Relaxed structures: Cmcm VB(010) on P63/mmc Mg(10-10)

11 cells of VB(010) on 6 of Mg(10-10), with [30-1] along [1-210]; the film is strained by +1.8% and −1.6% in the plane and +0.1% along its normal. The learned potential PET-MAD placed the film on the substrate, for up to three pairs of terminations. DFT then relaxed up to 6 Å on each side of the interface, with the rest of the substrate held and the rest of the film rigid, and the same atoms of each slab alone.

The interface (66 B, 60 Mg and 66 V atoms), relaxed in r2SCAN+rVV10:
192
Lattice="-9.4253 0 0 -3.1418 -10.473 0 0 0 38.4" pbc="T T F"
Mg -9.429 -6.548 7.371
Mg -6.287 -6.548 7.371
Mg -3.146 -6.548 7.371
Mg -9.429 -1.312 7.371
Mg -6.287 -1.312 7.371
Mg -3.146 -1.312 7.371
Mg -11 -9.166 8.134
Mg -7.858 -9.166 8.134
Mg -4.717 -9.166 8.134
Mg -7.858 -3.93 8.134
Mg -4.717 -3.93 8.134
Mg -1.575 -3.93 8.134
Mg -10.999 -6.546 10.061
Mg -7.857 -6.546 10.061
Mg -4.716 -6.546 10.061
Mg -7.857 -1.31 10.061
Mg -4.716 -1.31 10.061
Mg -1.574 -1.31 10.061
Mg -9.427 -9.163 10.913
Mg -6.285 -9.163 10.913
Mg -3.144 -9.163 10.913
Mg -9.427 -3.927 10.913
Mg -6.285 -3.927 10.913
Mg -3.144 -3.927 10.913
Mg -9.425 -6.546 12.767
Mg -6.284 -6.546 12.767
Mg -3.142 -6.546 12.767
Mg -9.425 -1.309 12.767
Mg -6.284 -1.309 12.767
Mg -3.142 -1.309 12.767
Mg -10.996 -9.164 13.674
Mg -7.854 -9.164 13.674
Mg -4.713 -9.164 13.674
Mg -7.854 -3.927 13.674
Mg -4.713 -3.927 13.674
Mg -1.571 -3.927 13.674
Mg -4.796 -6.492 15.281
Mg -10.903 -6.573 15.373
Mg -7.888 -6.556 15.495
Mg -7.784 -1.467 15.679
Mg -1.648 -1.337 15.655
Mg -4.713 -1.316 15.968
Mg -2.935 -9.48 16.335
Mg -9.604 -3.951 16.323
Mg -9.264 -9.084 16.444
Mg -6.085 -8.919 16.408
Mg -6.425 -4.153 16.37
Mg -3.318 -4.049 16.419
Mg -3.197 -6.929 17.514
Mg -9.518 -1.329 18.815
Mg -7.848 -7.015 18.855
Mg -2.943 -2.171 18.893
Mg -6.712 -0.375 18.905
Mg -7.061 -9.91 18.989
Mg -4.226 -9.011 19.017
Mg -10.603 -8.004 18.996
Mg -5.166 -5.909 18.961
Mg -1.939 -4.973 18.985
Mg -8.526 -4.126 19.016
Mg -5.753 -3.065 19.001
V -3.114 -6.971 20.779
V -11.684 -9.866 20.86
V -8.829 -8.886 20.867
V -5.982 -7.934 20.855
V -9.653 -6.038 20.871
V -6.822 -5.086 20.883
V -3.941 -4.131 20.856
V -1.094 -3.154 20.862
V -7.678 -2.205 20.879
V -4.817 -1.272 20.886
V -1.958 -0.351 20.869
B -6.961 -9.842 21.504
B -4.106 -8.89 21.495
B -10.689 -7.941 21.501
B -7.819 -6.988 21.511
B -4.956 -6.032 21.495
B -2.096 -5.08 21.498
B -8.674 -4.127 21.515
B -5.814 -3.177 21.507
B -2.96 -2.229 21.517
B -9.53 -1.275 21.529
B -6.678 -0.318 21.515
B -3.679 -10.318 22.497
B -10.255 -9.367 22.493
B -7.395 -8.416 22.496
B -4.53 -7.461 22.468
B -11.111 -6.513 22.473
B -8.243 -5.557 22.507
B -5.38 -4.603 22.489
B -2.526 -3.654 22.492
B -9.101 -2.702 22.506
B -6.246 -1.748 22.504
B -3.388 -0.797 22.502
V -8.389 -10.317 23.185
V -5.533 -9.363 23.177
V -2.682 -8.413 23.175
V -9.253 -7.462 23.182
V -6.384 -6.511 23.181
V -3.531 -5.559 23.176
V -10.102 -4.609 23.183
V -7.244 -3.653 23.185
V -4.385 -2.701 23.186
V -1.533 -1.751 23.193
V -8.104 -0.796 23.193
V -3.676 -10.317 24.837
V -10.247 -9.365 24.837
V -7.389 -8.415 24.837
V -4.533 -7.462 24.832
V -11.103 -6.51 24.832
V -8.246 -5.558 24.838
V -5.388 -4.607 24.835
V -2.533 -3.656 24.837
V -9.103 -2.702 24.84
V -6.246 -1.749 24.838
V -3.39 -0.797 24.838
B -8.389 -10.318 25.511
B -5.532 -9.366 25.511
B -2.676 -8.414 25.511
B -9.245 -7.462 25.511
B -6.389 -6.51 25.511
B -3.533 -5.558 25.511
B -10.102 -4.606 25.511
B -7.246 -3.654 25.511
B -4.39 -2.702 25.511
B -1.534 -1.75 25.511
B -8.103 -0.797 25.511
B -11.673 -9.842 26.515
B -8.817 -8.89 26.515
B -5.961 -7.938 26.515
B -3.105 -6.986 26.515
B -9.674 -6.034 26.515
B -6.818 -5.082 26.515
B -3.962 -4.13 26.515
B -1.105 -3.178 26.515
B -7.675 -2.226 26.515
B -4.819 -1.274 26.515
B -1.962 -0.322 26.515
V -6.961 -9.842 27.184
V -4.104 -8.89 27.184
V -10.674 -7.938 27.184
V -7.817 -6.986 27.184
V -4.961 -6.034 27.184
V -2.105 -5.082 27.184
V -8.674 -4.129 27.184
V -5.818 -3.177 27.184
V -2.962 -2.225 27.184
V -9.531 -1.273 27.184
V -6.675 -0.321 27.184
V -11.673 -9.843 28.819
V -8.817 -8.891 28.819
V -5.961 -7.939 28.819
V -3.104 -6.987 28.819
V -9.674 -6.035 28.819
V -6.817 -5.082 28.819
V -3.961 -4.13 28.819
V -1.105 -3.178 28.819
V -7.674 -2.226 28.819
V -4.818 -1.274 28.819
V -1.962 -0.322 28.819
B -6.961 -9.843 29.505
B -4.105 -8.891 29.505
B -10.674 -7.939 29.505
B -7.818 -6.987 29.505
B -4.962 -6.035 29.505
B -2.105 -5.083 29.505
B -8.675 -4.13 29.505
B -5.818 -3.178 29.505
B -2.962 -2.226 29.505
B -9.531 -1.274 29.505
B -6.675 -0.322 29.505
B -3.676 -10.321 30.51
B -10.245 -9.369 30.51
B -7.389 -8.417 30.51
B -4.533 -7.465 30.51
B -11.102 -6.513 30.51
B -8.246 -5.561 30.51
B -5.389 -4.609 30.51
B -2.533 -3.657 30.51
B -9.102 -2.705 30.51
B -6.246 -1.753 30.51
B -3.39 -0.8 30.51
V -8.389 -10.32 31.077
V -5.532 -9.368 31.077
V -2.676 -8.416 31.077
V -9.245 -7.464 31.077
V -6.389 -6.511 31.077
V -3.533 -5.559 31.077
V -10.102 -4.607 31.077
V -7.246 -3.655 31.077
V -4.39 -2.703 31.077
V -1.534 -1.751 31.077
V -8.103 -0.799 31.077

The strained slab of Cmcm VB(010) alone (66 B and 66 V atoms), relaxed in r2SCAN+rVV10:
132
Lattice="-9.4253 0 0 -3.1418 -10.473 0 0 0 24" pbc="T T F"
V -11.672 -9.842 6.874
V -8.817 -8.89 6.875
V -5.959 -7.941 6.876
V -3.102 -6.993 6.875
V -9.672 -6.039 6.874
V -6.816 -5.084 6.874
V -3.961 -4.129 6.875
V -1.105 -3.18 6.876
V -7.672 -2.23 6.876
V -4.816 -1.28 6.874
V -1.96 -0.324 6.874
B -6.959 -9.846 7.488
B -4.103 -8.893 7.49
B -10.672 -7.941 7.49
B -7.815 -6.989 7.489
B -4.959 -6.037 7.488
B -2.104 -5.085 7.488
B -8.673 -4.133 7.488
B -5.817 -3.181 7.49
B -2.96 -2.228 7.489
B -9.529 -1.276 7.488
B -6.673 -0.324 7.488
B -3.674 -10.321 8.485
B -10.244 -9.369 8.485
B -7.388 -8.417 8.485
B -4.531 -7.465 8.486
B -11.1 -6.513 8.485
B -8.244 -5.561 8.485
B -5.388 -4.609 8.485
B -2.532 -3.657 8.486
B -9.101 -2.704 8.485
B -6.245 -1.752 8.486
B -3.389 -0.8 8.485
V -8.387 -10.321 9.166
V -5.531 -9.369 9.167
V -2.675 -8.417 9.168
V -9.244 -7.465 9.167
V -6.388 -6.513 9.167
V -3.532 -5.561 9.166
V -10.101 -4.609 9.167
V -7.245 -3.657 9.167
V -4.388 -2.704 9.168
V -1.532 -1.752 9.167
V -8.101 -0.8 9.166
V -3.674 -10.321 10.825
V -10.243 -9.369 10.825
V -7.387 -8.417 10.825
V -4.531 -7.465 10.825
V -11.1 -6.513 10.825
V -8.244 -5.561 10.825
V -5.388 -4.609 10.825
V -2.532 -3.656 10.825
V -9.101 -2.704 10.825
V -6.245 -1.752 10.825
V -3.389 -0.8 10.825
B -8.387 -10.321 11.499
B -5.531 -9.369 11.499
B -2.675 -8.417 11.499
B -9.244 -7.465 11.499
B -6.388 -6.513 11.499
B -3.531 -5.561 11.499
B -10.101 -4.609 11.499
B -7.245 -3.657 11.499
B -4.388 -2.704 11.499
B -1.532 -1.752 11.499
B -8.101 -0.8 11.499
B -11.672 -9.845 12.503
B -8.815 -8.893 12.503
B -5.959 -7.941 12.503
B -3.103 -6.989 12.503
B -9.672 -6.037 12.503
B -6.816 -5.085 12.503
B -3.96 -4.133 12.503
B -1.104 -3.181 12.503
B -7.673 -2.228 12.503
B -4.817 -1.276 12.503
B -1.961 -0.324 12.503
V -6.959 -9.845 13.172
V -4.103 -8.893 13.172
V -10.672 -7.941 13.172
V -7.816 -6.989 13.172
V -4.96 -6.036 13.172
V -2.103 -5.084 13.172
V -8.673 -4.132 13.172
V -5.816 -3.18 13.172
V -2.96 -2.228 13.172
V -9.529 -1.276 13.172
V -6.673 -0.324 13.172
V -11.671 -9.846 14.808
V -8.815 -8.894 14.808
V -5.959 -7.941 14.808
V -3.103 -6.989 14.808
V -9.672 -6.037 14.808
V -6.816 -5.085 14.808
V -3.96 -4.133 14.808
V -1.103 -3.181 14.808
V -7.673 -2.229 14.808
V -4.817 -1.277 14.808
V -1.96 -0.325 14.808
B -6.959 -9.846 15.493
B -4.103 -8.894 15.493
B -10.672 -7.942 15.493
B -7.816 -6.99 15.493
B -4.96 -6.037 15.493
B -2.104 -5.085 15.493
B -8.673 -4.133 15.493
B -5.817 -3.181 15.493
B -2.961 -2.229 15.493
B -9.53 -1.277 15.493
B -6.674 -0.325 15.493
B -3.674 -10.324 16.499
B -10.243 -9.372 16.499
B -7.387 -8.42 16.499
B -4.531 -7.468 16.499
B -11.1 -6.516 16.499
B -8.244 -5.564 16.499
B -5.388 -4.612 16.499
B -2.532 -3.66 16.499
B -9.101 -2.708 16.499
B -6.245 -1.755 16.499
B -3.388 -0.803 16.499
V -8.387 -10.323 17.066
V -5.531 -9.371 17.066
V -2.675 -8.418 17.066
V -9.244 -7.466 17.066
V -6.388 -6.514 17.066
V -3.531 -5.562 17.066
V -10.101 -4.61 17.066
V -7.244 -3.658 17.066
V -4.388 -2.706 17.066
V -1.532 -1.754 17.066
V -8.101 -0.802 17.066

The interface (66 B, 60 Mg and 66 V atoms), relaxed in r2SCAN+rVV10:
192
Lattice="-9.4253 0 0 -3.1418 -10.473 0 0 0 38.4" pbc="T T F"
Mg -9.429 -6.548 7.275
Mg -6.287 -6.548 7.275
Mg -3.146 -6.548 7.275
Mg -9.429 -1.312 7.275
Mg -6.287 -1.312 7.275
Mg -3.146 -1.312 7.275
Mg -11 -9.166 8.039
Mg -7.858 -9.166 8.039
Mg -4.717 -9.166 8.039
Mg -7.858 -3.93 8.039
Mg -4.717 -3.93 8.039
Mg -1.575 -3.93 8.039
Mg -10.999 -6.546 9.965
Mg -7.857 -6.546 9.965
Mg -4.716 -6.546 9.965
Mg -7.857 -1.31 9.965
Mg -4.716 -1.31 9.965
Mg -1.574 -1.31 9.965
Mg -9.427 -9.163 10.817
Mg -6.285 -9.163 10.817
Mg -3.144 -9.163 10.817
Mg -9.427 -3.927 10.817
Mg -6.285 -3.927 10.817
Mg -3.144 -3.927 10.817
Mg -9.425 -6.546 12.671
Mg -6.284 -6.546 12.671
Mg -3.142 -6.546 12.671
Mg -9.425 -1.309 12.671
Mg -6.284 -1.309 12.671
Mg -3.142 -1.309 12.671
Mg -10.996 -9.164 13.578
Mg -7.854 -9.164 13.578
Mg -4.713 -9.164 13.578
Mg -7.854 -3.927 13.578
Mg -4.713 -3.927 13.578
Mg -1.571 -3.927 13.578
Mg -11.003 -6.558 15.484
Mg -7.875 -6.557 15.531
Mg -4.727 -6.553 15.464
Mg -7.852 -1.299 15.477
Mg -4.707 -1.297 15.529
Mg -1.577 -1.295 15.5
Mg -3.146 -9.152 16.127
Mg -9.429 -9.175 16.189
Mg -6.289 -9.143 16.166
Mg -9.436 -3.926 16.165
Mg -6.296 -3.936 16.158
Mg -3.154 -3.938 16.154
Mg -3.196 -6.493 18.3
Mg -9.387 -1.357 18.305
Mg -9.577 -6.613 18.392
Mg -6.261 -6.603 18.362
Mg -6.279 -1.27 18.354
Mg -3.041 -1.275 18.408
Mg -4.679 -9.289 18.634
Mg -7.864 -3.957 18.639
Mg -4.737 -3.913 18.631
Mg -1.611 -3.946 18.636
Mg -11.09 -9.09 18.653
Mg -7.825 -9.109 18.707
B -6.208 -10.145 20.485
B -9.78 -8.314 20.524
B -4.162 -6.375 20.53
B -10.665 -5.446 20.498
B -2.182 -2.561 20.52
B -3.275 -9.233 20.56
B -7.028 -7.352 20.565
B -8.707 -1.628 20.595
B -5.857 -0.643 20.634
B -7.848 -4.476 20.782
B -5.012 -3.519 20.778
V -2.254 -7.34 21.003
V -1.172 -0.662 20.976
V -10.855 -10.23 21.128
V -5.156 -8.245 21.113
V -8.821 -6.365 21.134
V -6.01 -5.406 21.091
V -3.148 -4.49 21.054
V -9.698 -3.507 21.081
V -6.851 -2.571 21.106
V -4.044 -1.627 21.085
V -8.009 -9.25 21.267
V -6.15 -10.178 22.745
V -3.288 -9.234 22.745
V -4.148 -6.378 22.748
V -10.706 -5.431 22.735
V -2.153 -2.57 22.739
V -9.853 -8.289 22.76
V -7.01 -7.334 22.78
V -7.859 -4.478 22.848
V -5.006 -3.518 22.843
V -8.714 -1.622 22.777
V -5.856 -0.661 22.809
B -10.863 -10.186 23.424
B -5.142 -8.283 23.414
B -2.291 -7.331 23.387
B -8.867 -6.381 23.432
B -5.999 -5.429 23.426
B -3.139 -4.474 23.403
B -9.726 -3.524 23.411
B -6.863 -2.569 23.435
B -3.993 -1.615 23.42
B -1.149 -0.666 23.386
B -8 -9.234 23.476
B -4.717 -9.713 24.434
B -11.29 -8.757 24.441
B -5.569 -6.853 24.449
B -2.714 -5.905 24.429
B -0.728 -2.092 24.437
B -8.436 -7.804 24.468
B -9.304 -4.955 24.462
B -6.43 -3.999 24.485
B -3.56 -3.042 24.456
B -7.295 -1.143 24.462
B -4.42 -0.192 24.466
V -9.435 -9.713 25.138
V -6.566 -8.756 25.136
V -3.715 -7.807 25.121
V -10.296 -6.857 25.13
V -7.433 -5.904 25.141
V -4.566 -4.954 25.134
V -1.721 -3.999 25.126
V -8.297 -3.044 25.138
V -5.426 -2.093 25.143
V -2.567 -1.139 25.129
V -9.151 -0.188 25.126
V -4.718 -9.711 26.76
V -11.287 -8.759 26.76
V -8.431 -7.807 26.76
V -5.575 -6.854 26.76
V -2.719 -5.902 26.76
V -9.288 -4.95 26.76
V -6.432 -3.998 26.76
V -3.576 -3.046 26.76
V -0.719 -2.094 26.76
V -7.289 -1.142 26.76
V -4.432 -0.19 26.76
B -9.43 -9.711 27.435
B -6.574 -8.759 27.435
B -3.718 -7.807 27.435
B -10.287 -6.855 27.435
B -7.431 -5.903 27.435
B -4.575 -4.951 27.435
B -1.719 -3.999 27.435
B -8.288 -3.047 27.435
B -5.432 -2.095 27.435
B -2.576 -1.143 27.435
B -9.145 -0.19 27.435
B -6.146 -10.188 28.463
B -3.289 -9.236 28.463
B -9.859 -8.284 28.463
B -7.003 -7.332 28.463
B -4.146 -6.38 28.463
B -10.716 -5.428 28.463
B -7.859 -4.476 28.463
B -5.003 -3.524 28.463
B -2.147 -2.572 28.463
B -8.716 -1.62 28.463
B -5.86 -0.667 28.463
V -10.859 -10.189 29.087
V -8.003 -9.237 29.087
V -5.147 -8.285 29.087
V -2.29 -7.332 29.087
V -8.86 -6.38 29.087
V -6.003 -5.428 29.087
V -3.147 -4.476 29.087
V -9.716 -3.524 29.087
V -6.86 -2.572 29.087
V -4.004 -1.62 29.087
V -1.148 -0.668 29.087
V -6.145 -10.188 30.843
V -3.289 -9.236 30.843
V -9.858 -8.284 30.843
V -7.002 -7.332 30.843
V -4.146 -6.38 30.843
V -10.715 -5.428 30.843
V -7.859 -4.475 30.843
V -5.003 -3.523 30.843
V -2.147 -2.571 30.843
V -8.716 -1.619 30.843
V -5.86 -0.667 30.843
B -10.857 -10.19 31.195
B -8.001 -9.238 31.195
B -5.145 -8.286 31.195
B -2.289 -7.334 31.195
B -8.858 -6.382 31.195
B -6.002 -5.43 31.195
B -3.146 -4.478 31.195
B -9.715 -3.526 31.195
B -6.859 -2.574 31.195
B -4.003 -1.621 31.195
B -1.147 -0.669 31.195

The strained slab of Cmcm VB(010) alone (66 B and 66 V atoms), relaxed in r2SCAN+rVV10:
132
Lattice="-9.4253 0 0 -3.1418 -10.473 0 0 0 24" pbc="T T F"
B -6.153 -10.189 6.672
B -3.296 -9.237 6.672
B -9.866 -8.285 6.672
B -7.009 -7.333 6.672
B -4.153 -6.38 6.672
B -10.722 -5.428 6.672
B -7.866 -4.476 6.672
B -5.01 -3.524 6.672
B -2.154 -2.572 6.672
B -8.723 -1.62 6.672
B -5.867 -0.668 6.672
V -10.865 -10.188 7.11
V -8.009 -9.236 7.11
V -5.153 -8.284 7.11
V -2.297 -7.332 7.11
V -8.866 -6.38 7.11
V -6.01 -5.428 7.11
V -3.154 -4.476 7.11
V -9.723 -3.524 7.11
V -6.867 -2.572 7.11
V -4.011 -1.62 7.11
V -1.154 -0.667 7.11
V -6.153 -10.189 8.849
V -3.297 -9.236 8.849
V -9.866 -8.284 8.849
V -7.01 -7.332 8.849
V -4.154 -6.38 8.849
V -10.723 -5.428 8.849
V -7.867 -4.476 8.849
V -5.01 -3.524 8.849
V -2.155 -2.572 8.849
V -8.723 -1.62 8.849
V -5.867 -0.668 8.849
B -10.866 -10.188 9.471
B -8.009 -9.236 9.471
B -5.153 -8.284 9.471
B -2.297 -7.332 9.471
B -8.866 -6.38 9.471
B -6.01 -5.428 9.471
B -3.154 -4.476 9.471
B -9.723 -3.524 9.471
B -6.867 -2.572 9.471
B -4.011 -1.62 9.471
B -1.155 -0.668 9.471
B -4.725 -9.712 10.51
B -11.294 -8.76 10.51
B -8.438 -7.808 10.51
B -5.582 -6.856 10.51
B -2.725 -5.904 10.51
B -9.295 -4.952 10.51
B -6.439 -4 10.51
B -3.582 -3.048 10.51
B -0.726 -2.096 10.51
B -7.295 -1.143 10.51
B -4.439 -0.191 10.51
V -9.438 -9.712 11.189
V -6.581 -8.76 11.189
V -3.725 -7.808 11.189
V -10.294 -6.856 11.189
V -7.438 -5.904 11.189
V -4.582 -4.952 11.189
V -1.726 -4 11.189
V -8.295 -3.048 11.189
V -5.439 -2.096 11.189
V -2.583 -1.143 11.189
V -9.152 -0.192 11.189
V -4.725 -9.712 12.817
V -11.294 -8.76 12.817
V -8.438 -7.808 12.817
V -5.582 -6.856 12.817
V -2.725 -5.904 12.817
V -9.295 -4.952 12.817
V -6.439 -4 12.817
V -3.582 -3.047 12.817
V -0.726 -2.095 12.817
V -7.295 -1.143 12.817
V -4.439 -0.191 12.817
B -9.437 -9.713 13.492
B -6.581 -8.761 13.492
B -3.725 -7.808 13.492
B -10.294 -6.856 13.492
B -7.438 -5.904 13.492
B -4.582 -4.952 13.492
B -1.726 -4 13.492
B -8.295 -3.048 13.492
B -5.439 -2.096 13.492
B -2.583 -1.144 13.492
B -9.152 -0.192 13.492
B -6.152 -10.19 14.521
B -3.296 -9.238 14.521
B -9.865 -8.286 14.521
B -7.009 -7.333 14.521
B -4.153 -6.381 14.521
B -10.722 -5.429 14.521
B -7.866 -4.477 14.521
B -5.01 -3.525 14.521
B -2.154 -2.573 14.521
B -8.723 -1.621 14.521
B -5.867 -0.669 14.521
V -10.866 -10.19 15.145
V -8.009 -9.238 15.145
V -5.153 -8.286 15.145
V -2.297 -7.334 15.145
V -8.866 -6.382 15.145
V -6.01 -5.43 15.145
V -3.154 -4.478 15.145
V -9.723 -3.526 15.145
V -6.867 -2.573 15.145
V -4.011 -1.621 15.145
V -1.155 -0.669 15.145
V -6.152 -10.189 16.901
V -3.296 -9.237 16.901
V -9.865 -8.285 16.901
V -7.009 -7.333 16.901
V -4.153 -6.381 16.901
V -10.722 -5.429 16.901
V -7.866 -4.477 16.901
V -5.01 -3.525 16.901
V -2.154 -2.572 16.901
V -8.723 -1.62 16.901
V -5.867 -0.668 16.901
B -10.864 -10.192 17.253
B -8.008 -9.239 17.253
B -5.152 -8.287 17.253
B -2.296 -7.335 17.253
B -8.865 -6.383 17.253
B -6.009 -5.431 17.253
B -3.153 -4.479 17.253
B -9.722 -3.527 17.253
B -6.866 -2.575 17.253
B -4.01 -1.623 17.253
B -1.153 -0.671 17.253
